Relaxed structures: P4/nmm NaMgAs(001) on P63/mmc WSe2(0001)

6 cells of NaMgAs(001) on 12 of WSe2(0001), with [120] along [11-20]; the film is strained by +2.9% and −3.9% in the plane and +0.5% along its normal. The learned potential PET-MAD placed the film on the substrate, for up to three pairs of terminations. DFT then relaxed up to 6 Å on each side of the interface, with the rest of the substrate held and the rest of the film rigid, and the same atoms of each slab alone.

The interface (36 As, 36 Mg, 36 Na, 96 Se and 48 W atoms), relaxed in r2SCAN+rVV10:
252
Lattice="-9.8979 0 0 3.2993 -11.4292 0 0 0 60.48" pbc="T T F"
Se -4.942 -10.484 7.694
Se -1.643 -10.484 7.694
Se 1.656 -10.484 7.694
Se -6.592 -7.626 7.694
Se -3.293 -7.626 7.694
Se 0.006 -7.626 7.694
Se -8.242 -4.769 7.694
Se -4.942 -4.769 7.694
Se -1.643 -4.769 7.694
Se -6.592 -1.912 7.694
Se -3.293 -1.912 7.694
Se 0.006 -1.912 7.694
W -6.595 -9.531 9.357
W -3.296 -9.531 9.357
W 0.004 -9.531 9.357
W -4.945 -6.674 9.357
W -1.646 -6.674 9.357
W 1.653 -6.674 9.357
W -6.595 -3.817 9.357
W -3.296 -3.817 9.357
W 0.004 -3.817 9.357
W -8.245 -0.959 9.357
W -4.945 -0.959 9.357
W -1.646 -0.959 9.357
Se -4.945 -10.484 11.018
Se -1.646 -10.484 11.018
Se 1.653 -10.484 11.018
Se -6.595 -7.627 11.018
Se -3.296 -7.627 11.018
Se 0.004 -7.627 11.018
Se -8.245 -4.769 11.018
Se -4.945 -4.769 11.018
Se -1.646 -4.769 11.018
Se -6.595 -1.912 11.018
Se -3.296 -1.912 11.018
Se 0.004 -1.912 11.018
Se -6.599 -9.524 14.334
Se -3.299 -9.524 14.334
Se 0 -9.524 14.334
Se -4.949 -6.667 14.334
Se -1.65 -6.667 14.334
Se 1.65 -6.667 14.334
Se -6.599 -3.81 14.334
Se -3.299 -3.81 14.334
Se 0 -3.81 14.334
Se -8.248 -0.952 14.334
Se -4.949 -0.952 14.334
Se -1.65 -0.952 14.334
W -4.949 -10.477 16
W -1.65 -10.477 16
W 1.65 -10.477 16
W -6.599 -7.619 16
W -3.299 -7.619 16
W 0 -7.619 16
W -8.248 -4.762 16
W -4.949 -4.762 16
W -1.65 -4.762 16
W -6.599 -1.905 16
W -3.299 -1.905 16
W 0 -1.905 16
Se -6.599 -9.524 17.666
Se -3.299 -9.524 17.666
Se 0 -9.524 17.666
Se -4.949 -6.667 17.666
Se -1.65 -6.667 17.666
Se 1.65 -6.667 17.666
Se -6.599 -3.81 17.666
Se -3.299 -3.81 17.666
Se 0 -3.81 17.666
Se -8.248 -0.952 17.666
Se -4.949 -0.952 17.666
Se -1.65 -0.952 17.666
Se -4.949 -10.477 20.875
Se -1.65 -10.477 20.875
Se 1.65 -10.477 20.875
Se -6.599 -7.619 20.875
Se -3.299 -7.619 20.875
Se 0 -7.619 20.875
Se -8.248 -4.762 20.875
Se -4.949 -4.762 20.875
Se -1.65 -4.762 20.875
Se -6.599 -1.905 20.875
Se -3.299 -1.905 20.875
Se 0 -1.905 20.875
W -6.599 -9.524 22.541
W -3.299 -9.524 22.541
W 0 -9.524 22.541
W -4.949 -6.667 22.541
W -1.65 -6.667 22.541
W 1.65 -6.667 22.541
W -6.599 -3.81 22.541
W -3.299 -3.81 22.541
W 0 -3.81 22.541
W -8.248 -0.952 22.541
W -4.949 -0.952 22.541
W -1.65 -0.952 22.541
Se -4.949 -10.477 24.208
Se -1.65 -10.477 24.208
Se 1.65 -10.477 24.208
Se -6.599 -7.619 24.208
Se -3.299 -7.619 24.208
Se 0 -7.619 24.208
Se -8.248 -4.762 24.208
Se -4.949 -4.762 24.208
Se -1.65 -4.762 24.208
Se -6.599 -1.905 24.208
Se -3.299 -1.905 24.208
Se 0 -1.905 24.208
Se -6.6 -9.547 27.471
Se -3.303 -9.546 27.474
Se -0.008 -9.543 27.468
Se -4.949 -6.69 27.467
Se -1.655 -6.689 27.471
Se 1.646 -6.689 27.454
Se -6.606 -3.826 27.456
Se -3.306 -3.827 27.452
Se -0.008 -3.826 27.469
Se -8.254 -0.968 27.472
Se -4.961 -0.966 27.47
Se -1.657 -0.968 27.455
W -4.95 -10.494 29.144
W -1.653 -10.493 29.143
W 1.641 -10.501 29.13
W -6.61 -7.635 29.129
W -3.303 -7.645 29.141
W 0.007 -7.637 29.132
W -8.244 -4.791 29.124
W -4.955 -4.774 29.121
W -1.669 -4.778 29.13
W -6.605 -1.932 29.136
W -3.304 -1.925 29.121
W -0.016 -1.912 29.132
Se -6.607 -9.54 30.802
Se -3.299 -9.545 30.819
Se -0.001 -9.539 30.809
Se -4.957 -6.682 30.794
Se -1.646 -6.68 30.795
Se 1.65 -6.684 30.806
Se -6.604 -3.836 30.801
Se -3.312 -3.827 30.799
Se -0.007 -3.83 30.776
Se -8.258 -0.981 30.802
Se -4.957 -0.975 30.803
Se -1.663 -0.971 30.803
Na -4.175 -11.416 33.596
Na 1.778 -9.559 33.58
Na -2.101 -7.679 33.618
Na -5.921 -5.73 33.591
Na -3.648 -1.923 33.563
Na 0.193 -3.824 33.699
As -1.219 -10.501 34.605
As -5.059 -8.59 34.6
As 0.982 -6.689 34.612
As -2.863 -4.787 34.606
As -6.716 -2.873 34.611
As -0.661 -0.972 34.607
Mg -6.162 -10.496 36.152
Mg -3.141 -9.545 36.193
Mg -0.116 -8.594 36.161
Mg -6.987 -7.642 36.179
Mg -3.966 -6.686 36.161
Mg -0.945 -5.74 36.188
Mg -7.808 -4.784 36.173
Mg -4.787 -3.829 36.177
Mg -1.77 -2.877 36.163
Mg -8.635 -1.916 36.191
Mg -5.612 -0.974 36.163
Mg -2.589 -0.022 36.183
As 1.811 -9.546 37.722
As -2.041 -7.642 37.728
As -5.886 -5.736 37.727
As 0.158 -3.829 37.723
As -3.69 -1.925 37.728
As -7.539 -0.016 37.729
Na -1.214 -10.496 38.776
Na -5.064 -8.591 38.776
Na 0.985 -6.687 38.776
Na -2.864 -4.782 38.776
Na -6.713 -2.877 38.776
Na -0.665 -0.972 38.776
Na 1.81 -9.543 40.691
Na -2.039 -7.638 40.691
Na -5.889 -5.733 40.691
Na 0.16 -3.828 40.691
Na -3.689 -1.923 40.691
Na -7.538 -0.019 40.691
As -1.213 -10.496 41.742
As -5.062 -8.591 41.742
As 0.986 -6.687 41.742
As -2.863 -4.782 41.742
As -6.712 -2.877 41.742
As -0.663 -0.972 41.742
Mg -6.164 -10.495 43.289
Mg -3.14 -9.543 43.299
Mg -0.115 -8.59 43.289
Mg -6.989 -7.638 43.299
Mg -3.965 -6.685 43.289
Mg -0.94 -5.733 43.299
Mg -7.814 -4.78 43.289
Mg -4.789 -3.828 43.299
Mg -1.765 -2.876 43.289
Mg -8.638 -1.924 43.299
Mg -5.614 -0.971 43.289
Mg -2.59 -0.019 43.299
As 1.809 -9.544 44.844
As -2.04 -7.639 44.844
As -5.889 -5.735 44.844
As 0.16 -3.83 44.844
As -3.689 -1.925 44.844
As -7.539 -0.02 44.844
Na -1.214 -10.496 45.896
Na -5.064 -8.591 45.896
Na 0.985 -6.687 45.896
Na -2.864 -4.782 45.896
Na -6.713 -2.877 45.896
Na -0.665 -0.972 45.896
Na 1.81 -9.543 47.811
Na -2.039 -7.638 47.811
Na -5.889 -5.733 47.811
Na 0.16 -3.828 47.811
Na -3.689 -1.923 47.811
Na -7.538 -0.019 47.811
As -1.222 -10.496 48.826
As -5.071 -8.591 48.826
As 0.977 -6.687 48.826
As -2.872 -4.782 48.826
As -6.721 -2.877 48.826
As -0.672 -0.972 48.826
Mg -6.176 -10.495 50.359
Mg -3.154 -9.545 50.374
Mg -0.127 -8.591 50.359
Mg -7.003 -7.64 50.374
Mg -3.976 -6.686 50.359
Mg -0.954 -5.735 50.374
Mg -7.825 -4.781 50.359
Mg -4.803 -3.83 50.374
Mg -1.777 -2.876 50.359
Mg -8.653 -1.925 50.374
Mg -5.626 -0.971 50.359
Mg -2.604 -0.02 50.374
As 1.796 -9.543 51.932
As -2.053 -7.639 51.932
As -5.902 -5.734 51.932
As 0.146 -3.829 51.932
As -3.703 -1.924 51.932
As -7.552 -0.019 51.932
Na -1.225 -10.492 52.863
Na -5.074 -8.587 52.863
Na 0.975 -6.683 52.863
Na -2.875 -4.778 52.863
Na -6.724 -2.873 52.863
Na -0.675 -0.968 52.863

The strained slab of P4/nmm NaMgAs(001) alone (36 As, 36 Mg and 36 Na atoms), relaxed in r2SCAN+rVV10:
108
Lattice="-9.8979 0 0 3.2993 -11.4292 0 0 0 33.6" pbc="T T F"
Na 1.81 -9.541 7.172
Na -2.039 -7.636 7.172
Na -5.888 -5.731 7.172
Na 0.16 -3.826 7.172
Na -3.689 -1.921 7.172
Na -7.538 -0.017 7.172
As -1.215 -10.495 8.114
As -5.064 -8.59 8.114
As 0.984 -6.685 8.114
As -2.865 -4.78 8.114
As -6.714 -2.875 8.114
As -0.665 -0.971 8.114
Mg -6.164 -10.495 9.68
Mg -3.139 -9.542 9.698
Mg -0.115 -8.59 9.68
Mg -6.989 -7.637 9.698
Mg -3.964 -6.685 9.68
Mg -0.94 -5.733 9.698
Mg -7.813 -4.78 9.68
Mg -4.789 -3.828 9.698
Mg -1.765 -2.875 9.68
Mg -8.638 -1.923 9.698
Mg -5.614 -0.971 9.68
Mg -2.589 -0.018 9.698
As 1.81 -9.542 11.234
As -2.04 -7.638 11.234
As -5.889 -5.733 11.234
As 0.16 -3.828 11.234
As -3.689 -1.923 11.234
As -7.538 -0.018 11.234
Na -1.213 -10.495 12.277
Na -5.062 -8.591 12.277
Na 0.987 -6.686 12.277
Na -2.862 -4.781 12.277
Na -6.712 -2.876 12.277
Na -0.663 -0.971 12.277
Na 1.811 -9.542 14.192
Na -2.038 -7.637 14.192
Na -5.887 -5.732 14.192
Na 0.162 -3.827 14.192
Na -3.687 -1.922 14.192
Na -7.537 -0.018 14.192
As -1.211 -10.495 15.243
As -5.061 -8.591 15.243
As 0.988 -6.686 15.243
As -2.861 -4.781 15.243
As -6.71 -2.876 15.243
As -0.661 -0.971 15.243
Mg -6.162 -10.494 16.79
Mg -3.138 -9.542 16.8
Mg -0.114 -8.589 16.79
Mg -6.987 -7.637 16.8
Mg -3.963 -6.684 16.79
Mg -0.938 -5.732 16.8
Mg -7.812 -4.779 16.79
Mg -4.787 -3.828 16.8
Mg -1.763 -2.875 16.79
Mg -8.637 -1.923 16.8
Mg -5.613 -0.97 16.79
Mg -2.588 -0.018 16.8
As 1.811 -9.543 18.346
As -2.038 -7.638 18.346
As -5.887 -5.734 18.346
As 0.161 -3.829 18.346
As -3.688 -1.924 18.346
As -7.537 -0.019 18.346
Na -1.213 -10.495 19.397
Na -5.062 -8.591 19.397
Na 0.987 -6.686 19.397
Na -2.862 -4.781 19.397
Na -6.712 -2.876 19.397
Na -0.663 -0.971 19.397
Na 1.811 -9.542 21.312
Na -2.038 -7.637 21.312
Na -5.887 -5.732 21.312
Na 0.162 -3.827 21.312
Na -3.687 -1.922 21.312
Na -7.537 -0.018 21.312
As -1.221 -10.495 22.328
As -5.07 -8.591 22.328
As 0.979 -6.686 22.328
As -2.87 -4.781 22.328
As -6.719 -2.876 22.328
As -0.671 -0.971 22.328
Mg -6.174 -10.494 23.86
Mg -3.152 -9.544 23.875
Mg -0.125 -8.589 23.86
Mg -7.001 -7.639 23.875
Mg -3.974 -6.685 23.86
Mg -0.952 -5.734 23.875
Mg -7.824 -4.78 23.86
Mg -4.802 -3.829 23.875
Mg -1.775 -2.875 23.86
Mg -8.651 -1.924 23.875
Mg -5.624 -0.97 23.86
Mg -2.602 -0.019 23.875
As 1.798 -9.542 25.433
As -2.051 -7.638 25.433
As -5.901 -5.733 25.433
As 0.148 -3.828 25.433
As -3.701 -1.923 25.433
As -7.55 -0.018 25.433
Na -1.223 -10.491 26.364
Na -5.073 -8.586 26.364
Na 0.976 -6.681 26.364
Na -2.873 -4.777 26.364
Na -6.722 -2.872 26.364
Na -0.673 -0.967 26.364
